Relaxed surfaces of GeS (Pnma)

Miller indices refer to the conventional cell with roughly a = 10.8 Å, b = 3.6 Å, c = 4.5 Å. A slab's termination, or an adsorbate's site, needn't be the most stable one. Unless it was free, the lattice is the bulk crystal's, which may come from another functional.

A (100) slab (4 Ge and 4 S atoms), relaxed in r2SCAN:
8
Lattice="3.5891 0 0 0 4.5502 0 0 0 21.9535" pbc="T T F"
Ge 0.897 0.601 6.984
S 2.692 2.199 7.268
S 0.897 4.483 9.306
Ge 2.692 2.881 9.596
Ge 0.897 1.67 12.357
S 2.692 0.067 12.647
S 0.897 2.351 14.685
Ge 2.692 3.949 14.969

A (001) slab (12 Ge and 12 S atoms), relaxed in r2SCAN:
24
Lattice="3.5891 0 0 0 10.832 0 0 0 28.5874" pbc="T T F"
Ge 0.897 10.208 7.53
S 0.897 1.485 8.695
S 2.692 9.291 8.869
Ge 2.692 6.85 9.207
Ge 2.692 1.198 10.316
S 2.692 3.577 10.845
S 0.897 7.026 10.804
Ge 0.897 9.41 11.546
Ge 0.897 3.917 12.433
S 2.692 9.071 13.122
S 0.897 1.597 13.218
Ge 2.692 6.727 13.778
Ge 2.692 1.311 14.809
S 0.897 7.013 15.37
S 2.692 3.655 15.465
Ge 0.897 9.333 16.155
Ge 0.897 3.994 17.041
S 2.692 8.993 17.743
S 0.897 1.61 17.783
Ge 2.692 6.614 18.271
Ge 2.692 1.434 19.381
S 2.692 3.875 19.719
S 0.897 6.901 19.892
Ge 0.897 4.792 21.057

A (301) slab (16 Ge and 16 S atoms), relaxed in r2SCAN:
32
Lattice="3.5891 0 0 0 17.4262 0 0 0 25.332" pbc="T T F"
S 2.692 12.808 6.999
S 0.897 9.833 7.377
Ge 0.897 14.284 7.649
Ge 0.897 7.569 8.341
Ge 2.692 10.952 8.55
S 2.692 16.655 9.747
S 2.692 8.132 9.87
Ge 2.692 3.323 10.045
S 0.897 13.582 9.984
S 0.897 4.858 10.153
Ge 0.897 0.599 10.581
Ge 2.692 14.667 11.175
Ge 0.897 10.377 11.296
Ge 2.692 6.795 11.905
S 2.692 11.428 12.524
S 2.692 2.821 12.567
S 0.897 8.268 12.765
S 0.897 17.087 12.808
Ge 0.897 4.294 13.427
Ge 2.692 0.712 14.036
Ge 0.897 13.848 14.157
Ge 2.692 10.489 14.751
S 2.692 6.231 15.179
Ge 0.897 7.766 15.287
S 2.692 14.933 15.348
S 0.897 2.957 15.462
S 0.897 11.86 15.585
Ge 0.897 0.137 16.782
Ge 2.692 3.52 16.991
Ge 2.692 14.231 17.683
S 2.692 1.255 17.955
S 0.897 15.707 18.332
